Relaxed surfaces of Al7Te7Sb3 (R3)

Miller indices refer to the conventional cell with roughly a = 14.6 Å, c = 17.9 Å. A slab's termination, or an adsorbate's site, needn't be the most stable one. Unless it was free, the lattice is the bulk crystal's, which may come from another functional.

A (11-20) slab (28 Al, 12 Sb and 28 Te atoms), relaxed in r2SCAN+rVV10 with the first 23 atoms held:
68
Lattice="10.3597 0 0 0.0224 14.6588 0 0 0 28.0278" pbc="T T F"
Al 2.682 11.335 11.352
Al 8.046 3.809 11.535
Sb 7.486 6.398 11.79
Te 4.458 13.189 12.095
Te 6.172 2.012 12.223
Al 0.954 5.441 12.328
Al 9.666 9.446 12.282
Al 0.75 1.059 12.755
Te 3.587 5.065 12.755
Te 7.143 10.085 12.755
Al 9.648 13.622 12.755
Te 0.79 11.428 13.234
Te 9.927 3.356 13.315
Sb 9.664 7.126 13.566
Te 2.77 1.088 14.461
Te 7.759 13.83 14.676
Al 3.548 3.603 15.018
Al 7.028 11.315 15.096
Sb 5.217 8.005 15.327
Sb 4.479 10.798 15.613
Sb 5.614 2.657 16.409
Te 1.806 5.104 16.377
Te 8.869 10.064 16.536
Te 2.27 8.665 6.804
Te 7.712 6.507 7.349
Sb 5.264 0.676 8.017
Sb 4.463 3.436 8.26
Al 6.929 4.316 8.279
Al 3.384 10.404 8.298
Te 1.867 12.466 9.021
Sb 5.784 9.898 9.103
Te 8.836 2.739 9.189
Al 1.759 8.153 9.275
Te 1.011 5.619 9.649
Al 8.942 6.861 9.617
Te 9.768 9.413 9.644
Al 3.61 14.31 9.807
Al 7.035 0.925 9.941
Te 8.435 13.348 10.362
Te 1.993 1.637 10.491
Al 4.149 3.181 10.916
Al 6.355 11.774 10.895
Sb 3.76 8.937 10.959
Al 1.864 0.833 16.93
Te 9.825 2.075 17.012
Te 1.03 12.953 16.952
Al 9.027 14.187 16.996
Al 3.557 6.984 17.121
Te 8.397 5.975 17.19
Al 7.021 8.272 17.21
Te 1.979 8.896 17.961
Al 6.415 4.477 18.164
Al 4.115 10.65 18.305
Sb 3.922 1.581 18.47
Al 2.84 3.973 18.582
Al 8.045 11.132 18.888
Sb 7.479 13.735 19.087
Te 4.512 5.896 19.359
Te 6.175 9.326 19.512
Al 1.052 12.772 19.623
Al 9.692 2.153 19.673
Al 9.439 5.731 19.653
Al 0.123 8.215 19.703
Te 3.556 12.39 20.141
Te 7.648 3.783 20.437
Te 1.02 4.076 20.482
Te 9.958 10.608 20.659
Sb 9.644 14.417 20.856

A (11-20) slab (28 Al, 12 Sb and 28 Te atoms), relaxed in r2SCAN+rVV10 with the first 27 atoms held:
68
Lattice="10.3597 0 0 0.0224 14.6588 0 0 0 28.7087" pbc="T T F"
Sb 7.498 13.727 11.575
Te 4.447 5.859 11.881
Te 6.184 9.341 12.009
Al 9.655 2.116 12.068
Al 0.965 12.77 12.114
Te 7.131 2.755 12.541
Al 9.637 6.292 12.541
Al 0.761 8.389 12.541
Te 3.598 12.394 12.541
Te 0.779 4.099 13.02
Te 9.938 10.685 13.101
Sb 9.675 14.455 13.352
Te 2.781 8.417 14.247
Te 7.748 6.5 14.461
Al 3.56 10.932 14.804
Al 7.017 3.985 14.881
Sb 5.206 0.676 15.113
Sb 4.468 3.469 15.399
Sb 5.625 9.986 16.194
Te 1.817 12.434 16.163
Te 8.858 2.735 16.322
Al 1.841 8.204 16.694
Te 9.802 9.404 16.742
Te 1.054 5.637 16.774
Al 9.014 6.85 16.786
Al 3.577 14.311 16.931
Al 7.02 0.926 17.021
Te 7.726 13.813 7.118
Sb 5.277 8.005 7.808
Sb 4.478 10.762 8.053
Al 6.946 11.628 8.075
Al 3.166 2.756 8.218
Te 1.86 5.09 8.784
Te 8.855 10.069 8.995
Sb 5.616 2.384 9.054
Al 1.729 0.966 9.288
Te 9.67 2.108 9.422
Te 1.05 13.048 9.409
Al 8.936 14.198 9.395
Al 3.59 6.95 9.581
Al 7.05 8.243 9.733
Te 8.398 5.994 10.149
Te 2.002 8.951 10.268
Al 6.305 4.404 10.656
Al 4.153 10.498 10.706
Sb 3.689 1.626 11.084
Al 2.639 4.059 11.134
Al 8.056 11.141 11.345
Te 1.904 1.641 17.444
Te 8.421 13.334 17.422
Al 4.093 3.084 17.996
Sb 3.882 8.936 18.243
Al 6.392 11.665 18.16
Al 2.735 11.303 18.437
Al 7.911 3.812 18.575
Sb 7.384 6.418 18.816
Te 4.431 13.208 19.202
Te 6.119 1.956 19.304
Al 0.738 5.351 19.44
Al 9.421 9.465 19.391
Al 10.162 13.61 19.41
Al 0.946 1.246 19.865
Te 3.253 4.504 20.161
Te 7.162 10.39 20.246
Te 0.798 11.347 20.288
Te 9.706 3.275 20.398
Sb 9.52 7.115 20.644
Te 2.828 2.109 21.512
